Relaxed structures from a DFT study of an O vacancy in amorphous In-Ga-Zn oxide (In:Ga:Zn = 2:1:3)

They can include metastable forms and reference structures, such as a clean host or a free molecule. Learned potentials proposed many of the starting structures, and made any amorphous part.

A periodic cell (Ga12In24O89Zn36, charge +2), relaxed in r2SCAN:
161
Lattice="12.6329 0 0 0 12.6329 0 0 0 12.6329" pbc="T T T"
Zn 8.599 9.422 0.027
Ga 9.019 4.413 0.146
O 8.607 6.178 0.097
O 3.549 2.206 0.383
In 1.873 8.598 0.422
O 12.12 11.672 0.428
Zn 1.544 1.941 0.492
Zn 4.199 5.762 0.457
Zn 10.535 6.984 0.516
O 1.956 10.846 0.452
O 8.47 11.297 0.549
Ga 0.726 5.128 0.577
Zn 10.941 0.557 0.843
O 2.29 6.202 0.806
O 12.179 2.037 0.913
O 5.589 7.115 0.88
Zn 11.446 9.91 1.058
O 5.748 10.295 1.051
Zn 3.778 10.841 1.292
O 6.433 0.758 1.504
O 5.212 4.272 1.509
O 0.17 8.671 1.694
In 7.967 2.144 1.785
O 9.54 3.692 1.75
In 7.554 6.68 1.804
O 8.025 8.667 1.834
Zn 0.931 11.734 1.916
O 3.05 9.054 2.111
Zn 3.98 2.555 2.189
O 9.551 0.771 2.292
O 1.668 0.909 2.306
O 0.376 4.432 2.271
Zn 4.57 7.968 2.332
Ga 9.081 11.594 2.261
O 10.489 6.426 2.387
Ga 6.788 9.821 2.518
O 10.642 10.77 2.677
Zn 0.454 2.418 2.826
Zn 2.2 5.633 2.795
Zn 11.838 7.575 3.076
O 4.092 11.613 3.094
In 10.986 4.53 3.192
Zn 5.858 0.084 3.3
O 3.233 4.019 3.272
Ga 5.108 4.954 3.272
O 6.923 5.617 3.392
O 4.051 6.467 3.359
Zn 1.479 8.963 3.397
O 7.654 11.204 3.411
O 4.616 1.603 3.693
O 1.106 6.975 3.685
O 5.574 9.042 3.683
O 1.058 10.897 3.657
O 7.571 2.357 3.796
In 2.845 0.508 4.09
O 11.571 2.353 4.056
In 9.578 1.818 4.324
In 11.763 10.76 4.491
O 1.68 2.289 4.679
O 11.702 8.661 4.655
In 3.971 10.264 4.682
O 9.544 4.005 4.815
In 7.496 4.208 4.926
O 5.324 4.249 4.995
O 11.902 5.223 5.046
Ga 3.062 3.591 5.088
Zn 3.555 6.964 5.147
O 2.629 8.721 5.248
Ga 0.772 6.153 5.295
Zn 6.29 8.328 5.346
O 6.145 12.46 5.322
Zn 5.713 1.89 5.426
Zn 10.018 8.581 5.536
O 2.477 5.345 5.65
In 8.002 11.142 5.611
O 8.071 8.832 5.654
O 9.172 0.433 5.764
O 3.184 11.921 5.849
In 0.115 1.831 5.912
O 10.102 10.575 5.894
O 12.328 12.395 5.886
O 3.925 2.371 6.171
O 5.109 7.126 6.317
O 5.183 9.84 6.395
In 10.458 4.808 6.52
O 7.217 2.552 6.588
Zn 5.393 5.27 6.674
O 7.459 5.457 6.739
O 10.068 6.926 6.774
O 0.738 7.101 6.903
Ga 1.811 8.664 6.936
Zn 1.484 11.896 6.89
Zn 10.633 12.164 6.879
O 11.675 3.105 7.074
Zn 8.167 7.283 7.138
In 5.171 11.81 7.136
Zn 8.126 0.948 7.401
O 1.036 10.157 7.536
O 7.344 11.663 7.659
O 1.441 1.028 7.759
Zn 11.599 7.295 7.856
O 1.991 4.013 7.978
Zn 2.226 5.901 7.982
In 3.291 2.315 8.073
In 5.028 8.412 8.074
O 2.959 7.853 8.19
In 7.372 3.864 8.255
O 9.507 4.015 8.307
O 5.078 4.249 8.294
O 10.007 0.487 8.433
Zn 10.535 2.33 8.496
O 7.183 8.315 8.469
O 4.889 0.673 8.55
Zn 0.226 3.851 8.559
O 11.905 5.535 9.005
O 5.059 10.25 9.221
O 7.689 1.995 9.327
O 11.978 8.423 9.346
In 7.375 10.295 9.391
Zn 0.7 0.794 9.539
Zn 0.647 9.93 9.465
Ga 6.306 0.812 9.716
O 12.132 2.388 9.704
Ga 5.205 5.227 9.844
Zn 10.088 5.224 9.778
O 5.089 7.058 9.831
O 9.423 10.303 9.882
O 2.109 5.909 10.049
O 9.473 7.004 9.976
O 3.114 2.434 10.077
O 7.066 5.054 10.056
O 2.167 11.034 10.237
O 12.321 11.687 10.158
In 7.452 7.114 10.293
Zn 3.113 7.582 10.334
In 10.256 12.1 10.29
Zn 10.342 8.699 10.388
In 0.191 6.768 10.497
Ga 3.845 10.443 10.64
O 7.201 12.051 10.553
Zn 2.482 4.113 10.706
Zn 8.675 2.246 10.979
O 1.313 8.408 11.094
In 3.548 0.875 11.325
O 5.646 1.424 11.322
O 9.979 3.889 11.272
O 7.23 8.938 11.311
O 4.407 4.684 11.423
O 1.415 0.766 11.499
O 10.119 1.075 11.623
In 11.754 2.786 11.677
O 3.844 8.874 11.673
Ga 0.913 11.611 11.693
O 4.421 11.709 11.903
O 1.075 3.73 12.045
O 12.026 6.017 12.292
In 5.483 3.144 12.395
Zn 5.627 8.723 12.369
O 10.419 8.787 12.418
O 7.639 3.101 12.517
In 6.51 12.046 12.551

A periodic cell (Ga12In24O89Zn36, charge +2), relaxed in HSE06:
161
Lattice="12.6329 0 0 0 12.6329 0 0 0 12.6329" pbc="T T T"
Zn 8.587 9.412 0.036
O 8.62 6.154 0.14
Ga 9.029 4.398 0.172
O 3.553 2.207 0.39
In 1.866 8.616 0.427
O 12.134 11.663 0.42
Zn 1.541 1.933 0.472
Zn 4.192 5.745 0.458
Zn 10.537 6.973 0.52
O 1.968 10.851 0.458
Ga 0.727 5.111 0.579
O 8.444 11.284 0.562
Zn 10.934 0.544 0.808
O 2.289 6.166 0.826
O 12.178 2.019 0.878
O 5.566 7.114 0.886
O 5.738 10.297 1.048
Zn 11.444 9.909 1.055
Zn 3.779 10.826 1.307
O 6.448 0.743 1.505
O 5.188 4.257 1.522
O 0.175 8.676 1.694
In 7.974 2.128 1.783
O 9.559 3.666 1.76
In 7.515 6.684 1.784
O 7.993 8.655 1.837
Zn 0.935 11.739 1.915
O 3.041 9.037 2.103
Zn 3.963 2.574 2.203
O 9.548 0.762 2.278
O 1.662 0.922 2.313
O 0.361 4.409 2.265
Ga 9.069 11.592 2.262
O 10.525 6.415 2.391
Zn 4.561 7.96 2.355
Ga 6.775 9.826 2.515
O 10.636 10.781 2.669
Zn 0.418 2.402 2.807
Zn 2.206 5.636 2.803
Zn 11.854 7.574 3.077
O 4.078 11.609 3.107
In 10.987 4.537 3.194
Zn 5.844 0.095 3.308
O 3.228 4.023 3.31
Ga 5.114 4.946 3.285
O 6.933 5.599 3.36
O 4.064 6.457 3.384
Zn 1.476 8.967 3.396
O 7.656 11.188 3.417
O 4.599 1.601 3.699
O 1.113 6.971 3.703
O 5.559 9.062 3.684
O 1.034 10.895 3.653
O 7.593 2.37 3.78
In 2.84 0.514 4.083
O 11.561 2.336 4.059
In 9.574 1.82 4.307
In 11.749 10.757 4.472
O 11.694 8.672 4.644
O 1.671 2.267 4.707
In 3.96 10.278 4.698
O 9.556 4.004 4.813
In 7.52 4.218 4.905
O 5.378 4.239 4.989
Ga 3.01 3.59 5.108
O 11.897 5.226 5.052
Zn 3.555 6.961 5.165
Ga 0.76 6.16 5.307
O 2.636 8.728 5.253
O 6.155 12.474 5.326
Zn 5.697 1.932 5.433
Zn 6.275 8.363 5.35
Zn 10.018 8.58 5.536
In 8.011 11.146 5.601
O 9.173 0.436 5.738
O 2.458 5.347 5.671
O 8.065 8.837 5.655
O 3.178 11.938 5.832
In 0.087 1.822 5.897
O 10.096 10.581 5.87
O 12.322 12.396 5.873
O 3.921 2.424 6.194
O 5.118 7.136 6.327
O 5.161 9.857 6.403
In 10.45 4.812 6.513
O 7.231 2.561 6.584
Zn 5.428 5.275 6.66
O 7.491 5.456 6.72
O 10.083 6.929 6.783
O 0.738 7.108 6.91
Ga 1.817 8.662 6.938
Zn 1.479 11.894 6.869
Zn 10.625 12.167 6.853
O 11.68 3.11 7.061
Zn 8.172 7.29 7.122
In 5.198 11.82 7.123
Zn 8.118 0.948 7.376
O 1.043 10.155 7.527
O 7.356 11.652 7.644
O 1.435 1.016 7.765
Zn 11.604 7.286 7.887
O 1.995 4.006 8.019
Zn 2.225 5.898 7.996
In 3.254 2.284 8.07
In 5.028 8.418 8.079
In 7.382 3.868 8.244
O 2.967 7.858 8.185
O 9.515 4.024 8.299
O 5.129 4.277 8.293
O 10.012 0.494 8.412
O 4.905 0.667 8.53
Zn 10.543 2.336 8.487
O 7.183 8.334 8.457
Zn 0.213 3.855 8.552
O 11.909 5.538 9.032
O 5.062 10.24 9.225
O 7.682 2.003 9.33
O 11.985 8.419 9.377
Zn 0.634 9.94 9.447
In 7.371 10.307 9.39
Zn 0.695 0.791 9.546
Ga 6.298 0.825 9.719
O 12.128 2.386 9.708
Ga 5.239 5.234 9.845
Zn 10.079 5.228 9.786
O 5.1 7.06 9.822
O 9.412 10.322 9.891
O 7.099 5.082 10.038
O 9.471 7.012 9.985
O 3.143 2.422 10.07
O 2.113 5.91 10.054
O 12.32 11.694 10.159
In 7.456 7.136 10.254
Zn 3.116 7.583 10.337
O 2.154 10.999 10.251
In 10.267 12.109 10.254
Zn 10.337 8.711 10.396
In 0.203 6.761 10.515
Ga 3.847 10.448 10.638
O 7.167 12.049 10.552
Zn 2.493 4.103 10.69
Zn 8.661 2.249 10.989
O 1.324 8.376 11.125
In 3.565 0.891 11.341
O 5.654 1.443 11.328
O 9.979 3.885 11.29
O 7.229 8.923 11.308
O 4.44 4.681 11.417
O 1.445 0.751 11.489
O 10.107 1.06 11.596
In 11.749 2.794 11.667
O 3.848 8.883 11.665
Ga 0.928 11.607 11.691
O 4.427 11.725 11.879
O 1.069 3.726 12.032
O 12.037 6.01 12.295
In 5.482 3.146 12.408
Zn 5.624 8.716 12.365
O 10.408 8.782 12.43
O 7.636 3.103 12.541
In 6.503 12.04 12.551

A periodic cell (Ga12In24O89Zn36), relaxed in r2SCAN:
161
Lattice="12.6329 0 0 0 12.6329 0 0 0 12.6329" pbc="T T T"
In 5.463 2.868 0.007
Zn 8.508 9.382 0.071
In 6.432 12.016 0.102
Zn 11.001 7.056 0.354
In 1.841 8.395 0.411
Zn 11.462 9.871 0.392
O 3.423 2.136 0.509
Ga 0.653 5.085 0.522
Zn 4.192 5.687 0.48
Zn 1.437 1.807 0.606
O 8.445 11.236 0.594
Zn 10.896 0.54 0.746
O 1.628 10.774 0.666
O 12.104 1.998 0.863
O 2.229 6.108 0.863
O 5.435 7.08 0.886
O 5.631 10.269 1.074
O 12.486 8.342 1.156
O 6.279 1.085 1.334
Zn 3.587 10.811 1.298
O 11.226 11.416 1.585
O 9.325 3.993 1.689
O 5.079 4.196 1.665
In 7.992 2.297 1.865
O 8.031 8.709 1.924
In 8.272 6.662 1.978
O 9.453 0.851 2.095
O 2.955 8.953 2.11
Zn 0.574 11.66 2.138
O 0.153 4.503 2.218
O 10.402 6.485 2.184
Ga 9.264 11.605 2.199
O 1.415 0.819 2.42
Zn 3.722 2.816 2.352
Zn 4.56 7.928 2.371
Ga 6.724 9.829 2.534
Zn 2.118 5.645 2.846
Zn 11.796 7.71 2.901
Zn 0.374 2.456 3.009
O 7.312 11.488 3.098
O 3.953 11.643 3.057
Zn 5.703 0.148 3.153
In 10.87 4.55 3.227
Ga 5.443 5.102 3.272
O 7.189 5.667 3.357
O 4.084 6.346 3.374
O 2.703 3.961 3.524
O 4.552 1.645 3.638
Zn 1.603 8.926 3.56
O 0.968 7.063 3.651
O 5.518 9.056 3.731
O 0.889 10.675 3.771
O 7.913 2.337 3.929
O 11.309 2.541 3.947
O 9.839 11.582 3.961
In 2.763 0.594 4.109
O 11.096 8.81 4.209
In 9.774 1.239 4.261
In 4.021 10.346 4.706
In 11.663 10.745 4.743
O 1.409 2.131 4.838
O 5.615 4.273 4.931
O 9.621 4.844 4.886
In 7.744 4.166 5.059
O 12.199 5.027 5.241
Zn 3.778 6.997 5.151
O 2.777 8.707 5.244
In 7.922 11.503 5.199
O 6.06 12.571 5.332
Zn 5.646 2.076 5.362
Ga 2.541 3.621 5.378
Ga 0.778 6.334 5.364
O 7.972 9.45 5.37
Zn 6.363 8.546 5.513
Zn 9.693 8.691 5.469
O 2.509 5.648 5.797
O 3.177 11.98 5.801
O 12.277 12.444 5.874
O 9.169 0.32 6.03
O 3.903 2.558 6.108
In 12.58 1.952 6.307
O 5.296 7.179 6.331
O 5.12 9.911 6.51
O 7.175 2.593 6.645
O 10.771 10.144 6.627
In 10.677 5.242 6.656
Zn 5.531 5.259 6.663
O 0.494 7.554 6.692
O 10.025 7.265 6.808
Zn 1.409 11.901 6.772
O 7.492 5.462 6.981
Ga 1.98 8.622 6.962
In 5.092 11.913 7.133
O 1.759 3.703 7.249
Zn 10.896 12.012 7.324
Zn 11.525 8.512 7.398
O 1.303 10.163 7.514
Zn 8.167 0.966 7.566
O 1.512 0.954 7.699
Zn 2.718 5.514 7.831
Zn 8.361 7.097 7.776
In 3.223 2.179 7.98
O 9.68 3.942 8.117
O 6.984 12.051 8.149
Zn 10.795 2.288 8.183
O 4.511 4.639 8.239
O 3.04 7.691 8.187
In 5.068 8.388 8.155
In 7.574 3.816 8.319
O 4.607 0.638 8.628
O 9.885 0.623 8.579
O 7.136 8.36 8.584
Zn 0.503 4.013 8.671
O 11.794 5.47 8.668
O 12.185 11.944 8.994
O 11.946 8.531 9.313
Zn 0.431 10.199 9.268
O 7.578 1.997 9.4
O 4.997 10.175 9.371
Zn 0.706 0.889 9.461
Ga 6.229 0.684 9.638
O 12.214 2.559 9.616
O 1.82 5.384 9.611
In 7.269 10.336 9.553
Zn 10.143 5.128 9.698
O 9.274 6.878 9.682
O 9.336 10.322 9.824
O 2.648 2.383 9.933
Ga 5.104 5.166 9.902
O 6.943 4.988 9.993
O 5.023 7.018 10.038
In 0.161 6.708 10.067
Zn 10.184 8.636 10.187
In 10.476 11.996 10.25
Zn 3.165 7.582 10.305
O 2.056 10.87 10.279
In 7.403 6.984 10.636
Ga 3.795 10.47 10.73
O 7.014 12.057 10.789
Zn 2.493 4.038 10.885
Zn 8.676 2.043 10.965
O 5.376 1.606 11.05
O 1.475 7.884 11.08
O 9.911 3.852 11.18
In 3.413 0.976 11.262
O 7.13 8.915 11.385
O 1.276 0.652 11.512
O 4.354 4.528 11.491
O 11.939 10.938 11.482
O 10.223 1.028 11.556
In 11.736 2.783 11.614
Ga 1.037 11.469 11.707
O 3.717 8.951 11.804
O 12.048 5.826 11.954
O 4.19 11.784 12.021
O 1.085 3.617 12.139
O 10.181 8.593 12.181
Zn 5.516 8.66 12.431
O 7.614 3.011 12.465
O 8.268 6.161 12.537
Ga 8.851 4.438 12.591

A periodic cell (Ga12In24O89Zn36), relaxed in HSE06:
161
Lattice="12.6329 0 0 0 12.6329 0 0 0 12.6329" pbc="T T T"
In 5.446 2.867 0.008
Zn 8.498 9.39 0.066
In 6.423 12.018 0.104
Zn 11.017 7.078 0.356
In 1.834 8.386 0.411
Zn 11.475 9.883 0.395
O 3.412 2.156 0.515
Ga 0.643 5.091 0.502
Zn 4.179 5.678 0.48
Zn 1.402 1.823 0.607
O 8.421 11.237 0.609
Zn 10.876 0.56 0.72
O 1.617 10.791 0.682
O 12.085 2.002 0.784
O 2.218 6.098 0.871
O 5.402 7.082 0.902
O 5.624 10.278 1.067
O 12.492 8.348 1.169
O 6.275 1.081 1.336
Zn 3.577 10.797 1.3
O 11.217 11.438 1.569
O 9.317 3.969 1.657
O 5.063 4.183 1.68
In 7.988 2.285 1.853
O 8.008 8.711 1.915
In 8.277 6.685 1.956
O 9.445 0.856 2.083
O 2.933 8.938 2.104
Zn 0.565 11.698 2.148
O 0.114 4.544 2.193
O 10.386 6.476 2.167
Ga 9.28 11.616 2.186
O 1.41 0.869 2.442
Zn 3.711 2.826 2.375
Zn 4.532 7.912 2.394
Ga 6.711 9.839 2.524
Zn 2.086 5.639 2.849
Zn 11.783 7.685 2.915
Zn 0.512 2.58 3.144
O 7.304 11.486 3.1
O 3.949 11.627 3.067
Zn 5.693 0.153 3.162
In 10.831 4.509 3.162
Ga 5.482 5.121 3.252
O 7.215 5.679 3.326
O 4.069 6.303 3.383
O 2.526 3.886 3.518
Zn 1.592 8.929 3.563
O 4.525 1.643 3.657
O 0.955 7.062 3.682
O 5.51 9.061 3.723
O 0.862 10.676 3.764
O 7.951 2.356 3.904
O 11.331 2.543 3.883
O 9.854 11.601 3.945
In 2.759 0.565 4.1
In 9.803 1.258 4.237
O 11.064 8.824 4.182
In 4.023 10.34 4.715
In 11.651 10.735 4.74
O 1.444 2.063 4.933
O 5.649 4.286 4.904
O 9.64 4.822 4.857
In 7.765 4.158 5.049
Zn 3.779 6.989 5.158
O 2.784 8.708 5.244
In 7.94 11.521 5.167
O 12.221 5.009 5.293
O 6.079 12.585 5.335
Zn 5.641 2.093 5.374
Ga 2.529 3.606 5.417
Ga 0.784 6.32 5.388
O 7.976 9.482 5.386
Zn 6.364 8.578 5.507
Zn 9.691 8.697 5.48
O 2.518 5.629 5.801
O 3.19 11.976 5.789
O 12.289 12.406 5.887
O 9.164 0.343 5.988
O 3.934 2.62 6.15
O 5.307 7.193 6.322
In 12.593 1.895 6.36
O 5.114 9.923 6.512
O 7.194 2.609 6.632
In 10.669 5.23 6.635
Zn 5.557 5.27 6.648
O 10.791 10.119 6.624
O 0.52 7.554 6.7
O 10.028 7.247 6.801
Zn 1.43 11.879 6.772
O 7.513 5.455 6.97
Ga 2.001 8.619 6.97
In 5.125 11.917 7.118
O 1.774 3.687 7.272
Zn 10.914 11.984 7.331
Zn 11.535 8.48 7.405
Zn 8.168 0.948 7.549
O 1.328 10.152 7.533
O 1.527 0.92 7.728
Zn 2.744 5.488 7.844
Zn 8.367 7.094 7.785
In 3.218 2.146 7.982
O 9.684 3.949 8.104
Zn 10.78 2.278 8.187
O 4.546 4.68 8.241
O 3.07 7.705 8.191
In 5.084 8.393 8.154
O 6.987 12.044 8.159
In 7.584 3.814 8.305
O 4.631 0.639 8.593
O 9.882 0.598 8.556
O 7.138 8.378 8.569
Zn 0.49 4.019 8.661
O 11.793 5.478 8.678
O 12.176 11.936 9.008
O 11.949 8.52 9.324
Zn 0.435 10.197 9.273
O 7.564 2 9.386
O 5 10.158 9.386
Zn 0.705 0.876 9.479
Ga 6.222 0.683 9.638
O 12.214 2.552 9.612
O 1.818 5.38 9.602
In 7.263 10.336 9.559
Zn 10.138 5.141 9.686
O 9.263 6.891 9.688
O 9.323 10.33 9.841
O 2.688 2.372 9.937
Ga 5.126 5.177 9.906
O 6.963 4.995 9.971
In 0.175 6.703 10.067
O 5.05 7.024 10.056
Zn 10.189 8.648 10.201
In 10.47 11.994 10.243
Zn 3.184 7.605 10.301
O 2.053 10.849 10.298
In 7.404 6.985 10.635
Ga 3.797 10.477 10.734
O 6.981 12.046 10.794
Zn 2.498 4.031 10.872
Zn 8.65 2.048 10.961
O 5.374 1.596 11.063
O 1.491 7.85 11.096
O 9.896 3.861 11.174
In 3.413 0.988 11.298
O 7.124 8.9 11.386
O 1.296 0.644 11.509
O 10.188 1.017 11.523
O 4.367 4.53 11.486
O 11.944 10.951 11.484
In 11.717 2.795 11.583
Ga 1.042 11.468 11.714
O 3.711 8.962 11.808
O 12.046 5.848 11.942
O 4.181 11.793 12.019
O 1.073 3.635 12.116
O 10.18 8.609 12.194
Zn 5.509 8.651 12.435
O 7.589 3.013 12.469
O 8.239 6.151 12.536
Ga 8.828 4.436 12.577

A periodic cell (Ga12In24O89Zn36), relaxed in r2SCAN:
161
Lattice="12.6329 0 0 0 12.6329 0 0 0 12.6329" pbc="T T T"
O 8.384 6.151 0.04
Ga 8.924 4.415 0.131
Zn 8.503 9.353 0.091
In 6.422 12.004 0.09
Zn 4.175 5.697 0.444
Zn 10.852 7.011 0.405
In 1.794 8.425 0.392
Zn 11.468 9.832 0.354
Zn 1.525 1.808 0.612
O 3.492 2.155 0.566
Ga 0.645 5.098 0.578
O 1.615 10.792 0.642
O 8.434 11.22 0.596
Zn 10.91 0.483 0.711
O 2.219 6.139 0.849
O 5.396 7.118 0.782
O 12.146 1.927 0.878
O 5.637 10.254 1.055
O 12.453 8.339 1.177
Zn 3.584 10.82 1.24
O 6.285 1.058 1.339
O 5.231 4.258 1.641
O 11.209 11.369 1.569
O 9.343 3.885 1.847
In 7.985 2.213 1.927
O 8.055 8.707 1.937
O 9.502 0.813 2.097
O 2.95 8.98 2.061
Zn 0.539 11.635 2.114
O 0.054 4.421 2.2
In 8.094 6.619 2.183
Ga 9.287 11.561 2.188
O 10.311 6.473 2.256
Zn 4.587 8.015 2.295
O 1.383 0.791 2.409
Zn 3.912 2.931 2.419
Ga 6.749 9.838 2.52
Zn 0.287 2.462 2.805
Zn 2.332 5.781 2.828
Zn 11.773 7.684 2.892
O 3.972 11.645 3.009
Zn 5.717 0.135 3.108
Ga 5.844 5.388 3.071
O 7.323 11.498 3.11
In 10.863 4.59 3.32
O 4.273 6.407 3.321
O 2.765 4.056 3.451
Zn 1.616 8.956 3.527
O 1.024 7.084 3.569
O 4.599 1.635 3.689
O 5.536 9.088 3.721
O 0.859 10.685 3.768
In 2.779 0.565 4.002
O 7.932 2.142 4.002
O 9.857 11.519 3.961
O 11.435 2.404 4.099
In 9.835 1.12 4.25
O 11.137 8.711 4.294
O 5.921 4.53 4.712
In 4.061 10.382 4.699
O 1.642 2.199 4.782
In 11.661 10.666 4.771
O 9.518 4.732 4.929
O 12.073 5.206 5.103
Zn 3.832 7.019 5.092
O 2.801 8.727 5.189
In 7.916 11.467 5.207
Ga 2.667 3.743 5.304
In 7.781 3.835 5.301
Ga 0.77 6.379 5.279
O 7.997 9.413 5.324
O 6.016 12.472 5.394
Zn 5.603 1.844 5.45
Zn 6.373 8.553 5.546
Zn 9.686 8.594 5.512
O 2.508 5.692 5.709
O 3.164 12.014 5.767
O 12.231 12.44 5.886
O 9.175 0.272 6.047
In 0.05 1.849 5.973
O 4.112 2.898 6.155
O 5.31 7.161 6.319
O 5.098 9.877 6.5
Zn 5.516 5.219 6.578
O 0.52 7.561 6.647
O 10.784 10.093 6.648
In 10.657 5.084 6.693
O 7.087 2.478 6.784
O 10.005 7.146 6.848
Zn 1.444 11.931 6.806
Ga 1.999 8.643 6.904
O 11.567 3.123 7.05
O 7.435 5.364 7.085
In 5.065 11.81 7.248
O 1.851 3.841 7.309
Zn 11.514 8.404 7.386
Zn 10.89 11.943 7.358
O 1.328 10.182 7.489
Zn 8.169 0.902 7.594
O 1.484 1.069 7.596
Zn 8.327 7.017 7.842
In 3.252 2.284 7.94
Zn 2.714 5.576 7.866
O 3.042 7.712 8.131
In 5.076 8.35 8.171
O 6.985 12.035 8.172
O 4.551 4.689 8.26
Zn 0.298 3.865 8.409
O 9.513 4.01 8.363
O 7.15 8.443 8.434
Zn 10.546 2.338 8.521
In 7.438 3.803 8.486
O 9.886 0.564 8.58
O 4.627 0.707 8.586
O 11.832 5.446 8.806
O 12.224 11.942 8.983
O 11.926 8.516 9.284
Zn 0.445 10.156 9.252
O 4.963 10.237 9.289
Zn 0.737 0.908 9.414
O 7.612 1.959 9.479
In 7.298 10.296 9.529
Ga 6.239 0.663 9.65
O 12.203 2.505 9.67
O 9.219 6.885 9.745
Zn 10.152 5.171 9.825
O 2.083 5.692 9.788
O 9.363 10.331 9.805
O 2.65 2.393 9.908
Ga 5.044 5.246 9.937
In 0.179 6.717 10.138
O 5.03 7.09 10.057
O 6.868 4.961 10.177
Zn 10.178 8.631 10.171
O 2.053 10.959 10.217
Zn 3.06 7.526 10.277
In 10.508 11.985 10.26
Ga 3.771 10.489 10.675
Zn 2.425 4.072 10.816
In 7.438 6.889 10.845
O 6.979 11.996 10.781
O 1.365 8.107 11.048
O 5.407 1.598 11.068
Zn 8.69 2.078 11.062
In 3.434 1.019 11.275
O 9.965 3.862 11.322
O 7.151 8.887 11.358
O 1.305 0.685 11.521
O 4.313 4.519 11.497
O 11.947 10.97 11.498
O 10.241 1.021 11.558
In 11.789 2.781 11.658
O 3.682 8.974 11.736
Ga 1.05 11.499 11.678
O 12.049 5.868 12.028
O 4.177 11.789 11.999
O 1.103 3.637 12.171
O 10.171 8.582 12.16
Zn 5.479 8.695 12.327
O 7.657 3.012 12.548
In 5.495 2.933 12.602

A periodic cell (Ga12In24O89Zn36), relaxed in HSE06:
161
Lattice="12.6329 0 0 0 12.6329 0 0 0 12.6329" pbc="T T T"
O 8.367 6.141 0.044
Ga 8.928 4.418 0.141
Zn 8.496 9.351 0.098
In 6.418 12.008 0.085
Zn 10.884 7.037 0.415
In 1.787 8.417 0.399
Zn 11.472 9.848 0.361
Zn 4.18 5.696 0.453
Zn 1.54 1.79 0.579
O 3.502 2.166 0.554
Ga 0.641 5.085 0.579
O 1.608 10.801 0.641
O 8.414 11.215 0.62
Zn 10.886 0.442 0.656
O 12.147 1.873 0.816
O 5.379 7.129 0.801
O 2.213 6.112 0.869
O 5.631 10.27 1.045
O 12.456 8.35 1.188
Zn 3.576 10.816 1.237
O 6.299 1.054 1.329
O 5.234 4.256 1.646
O 11.195 11.368 1.589
O 9.348 3.875 1.846
In 7.995 2.207 1.913
O 8.029 8.709 1.941
O 9.505 0.816 2.083
O 2.933 8.973 2.051
Zn 0.541 11.637 2.121
O -0.001 4.385 2.17
In 8.084 6.634 2.172
Ga 9.291 11.57 2.19
O 10.299 6.477 2.254
Zn 4.575 8.023 2.313
O 1.374 0.812 2.41
Zn 3.911 2.944 2.429
Ga 6.737 9.858 2.509
Zn 0.168 2.411 2.714
Zn 2.343 5.776 2.848
Zn 11.766 7.685 2.908
O 3.955 11.65 3.01
Zn 5.7 0.143 3.083
Ga 5.843 5.396 3.07
O 7.304 11.508 3.12
In 10.847 4.612 3.314
O 4.275 6.411 3.335
O 2.759 4.048 3.479
Zn 1.618 8.954 3.533
O 1.018 7.078 3.579
O 4.595 1.634 3.69
O 5.526 9.121 3.718
O 0.823 10.669 3.766
In 2.776 0.583 3.996
O 7.933 2.146 3.976
O 9.847 11.535 3.96
O 11.426 2.367 4.101
In 9.811 1.118 4.241
O 11.089 8.735 4.268
O 5.939 4.553 4.714
In 4.057 10.406 4.708
In 11.637 10.665 4.763
O 1.679 2.169 4.855
O 9.52 4.685 4.927
O 12.044 5.238 5.093
Zn 3.828 7.021 5.109
O 2.811 8.741 5.183
In 7.9 11.475 5.196
Ga 2.678 3.728 5.329
In 7.773 3.821 5.279
Ga 0.773 6.369 5.286
O 7.991 9.44 5.356
O 6.01 12.467 5.43
Zn 5.589 1.825 5.472
Zn 6.355 8.593 5.541
Zn 9.679 8.604 5.53
O 2.504 5.687 5.715
O 3.155 12.026 5.743
In 0.036 1.836 5.946
O 12.225 12.435 5.882
O 9.148 0.274 6.023
O 4.118 2.881 6.187
O 5.316 7.187 6.322
O 5.07 9.892 6.509
Zn 5.561 5.258 6.584
O 0.536 7.569 6.635
O 10.806 10.076 6.645
In 10.642 5.072 6.678
O 7.107 2.492 6.776
O 10.011 7.133 6.848
Zn 1.446 11.93 6.777
Ga 2.013 8.645 6.898
O 11.588 3.127 7.031
O 7.469 5.365 7.086
O 1.873 3.837 7.324
In 5.083 11.799 7.274
Zn 11.527 8.378 7.392
Zn 10.904 11.923 7.356
O 1.349 10.183 7.479
Zn 8.17 0.892 7.589
O 1.47 1.05 7.62
In 3.225 2.241 7.934
Zn 2.742 5.563 7.881
Zn 8.335 7.025 7.856
O 3.055 7.729 8.131
In 5.082 8.353 8.181
O 6.987 12.034 8.196
O 4.584 4.742 8.252
Zn 0.301 3.86 8.398
O 9.532 4.008 8.356
O 7.149 8.462 8.427
Zn 10.57 2.334 8.504
In 7.462 3.805 8.471
O 9.9 0.563 8.554
O 4.628 0.688 8.596
O 11.852 5.443 8.828
O 12.206 11.911 8.995
Zn 0.459 10.143 9.225
O 11.938 8.502 9.295
O 4.963 10.23 9.296
Zn 0.715 0.874 9.417
O 7.607 1.965 9.469
In 7.299 10.289 9.54
Ga 6.247 0.657 9.656
O 12.211 2.492 9.669
Zn 10.162 5.174 9.818
O 2.095 5.696 9.797
O 9.224 6.89 9.755
O 9.356 10.336 9.816
O 2.722 2.418 9.911
Ga 5.068 5.262 9.933
O 6.891 4.974 10.149
In 0.197 6.706 10.149
O 5.043 7.1 10.065
Zn 10.188 8.639 10.183
O 2.036 10.918 10.228
In 10.494 11.988 10.244
Zn 3.066 7.529 10.277
Ga 3.765 10.489 10.674
Zn 2.446 4.076 10.827
O 6.969 11.98 10.786
In 7.458 6.88 10.855
O 5.441 1.585 11.093
Zn 8.668 2.097 11.063
O 1.37 8.079 11.075
In 3.465 1.03 11.263
O 9.974 3.871 11.336
O 7.155 8.865 11.361
O 1.35 0.675 11.485
O 10.213 1.021 11.524
O 4.346 4.533 11.496
In 11.781 2.781 11.641
O 11.923 11.057 11.551
O 3.68 8.98 11.735
Ga 1.052 11.501 11.675
O 12.061 5.88 12.036
O 4.169 11.797 11.978
O 1.088 3.633 12.16
O 10.176 8.596 12.172
Zn 5.475 8.686 12.323
In 5.495 2.941 12.603
O 7.652 3.025 12.556
